Hexagonal TaMo2AlB8 from first principles

TaMo2AlB8 was modelled from TaNb2AlB8 (P6/mmm; itself a constructed crystal) by replacing Nb by Mo.

The geometry is from r2SCAN (our DFT code, 500 eV cutoff) under symmetry constraints. Values from PBEsol (our DFT code) follow a separate relaxation.

Computing times, on virtual CPUs of a shared Intel Xeon server
Method | k-points | One run
r2SCAN (our DFT code) | 11×11×2 | 50 s on 1 CPU
PBEsol (our DFT code) | 11×11×2 | 29 s on 1 CPU
MS-PBEl (VASP) | 11×11×2 | not given
MS2 (GPAW) | 11×11×2 | not given
HSE06 (our DFT code) | 10×10×2 | 82 s on 2 CPUs
HISS+SOC (our DFT code) | 10×10×2 | 2.4 min on 8 CPUs
PBEsol+DMFT (w2dynamics) | 18×18×4 | not given
One run is the wall time to compute the 12-atom cell from scratch, at fixed geometry with those k-points, plus any analysis of its bands, orbitals and charges, which differs between methods. DMFT's k-points and times are for primitive cells, which can have fewer atoms, and one run covers its bands and all the iterations of its loop.

The resistivity is only the part that phonons cause in a perfect, ordered crystal, by the Boltzmann equation with harmonic phonons and no thermal expansion. In tests, half of 74 compounds measured 1.1 to 2 times r2SCAN's value, or 1.2 to 2.1 times PBEsol's, in part from their defects. A quarter measured more, carbides often several times as much, and a few about a third less than was computed. Spin-orbit coupling is left out, and can matter with Ta: in tests with Ta, W, Re, Ir and Pt, leaving it out put the resistivity 4 to 36% low. The mean over directions is the inverse of the mean conductivity, and is near a polycrystal's value.

{"space_group": "P6/mmm (No. 191)", "abc_angstrom": [3.04, 3.04, 13.233], "angles": [90, 90, 120], "sites": [["B", "4h", 0.3333, 0.6667, 0.1251], ["B", "4h", 0.3333, 0.6667, 0.3801], ["Al", "1b", 0, 0, 0.5], ["Mo", "2e", 0, 0, 0.2391], ["Ta", "1a", 0, 0, 0]]}

At 0 K, r2SCAN finds no imaginary vibration in a supercell of 600 atoms.

Property | Method and value
Formation energy (eV/atom) | r2SCAN gives −0.337, PBEsol gives −0.378
Volume per atom (Å³) | r2SCAN gives 8.82, PBEsol gives 8.74
Resistivity from phonons at 300 K (mean over directions), in μΩ cm | r2SCAN gives 29.3, PBEsol gives 28.2
Bulk modulus (GPa) | PBEsol gives 266

It has no band gap in r2SCAN, and the states at the Fermi level are mainly Mo d and B p. It has none in HSE06 or HISS+SOC either. Dynamical mean-field theory (PBEsol+DMFT in w2dynamics; U = 3.2 eV and J = 0.53 eV on Mo d) describes the paramagnet at 600 K. Such results depend on U and J. The paramagnet is a Fermi liquid. It has a mass enhancement of 1.1 and no large unscreened d moment.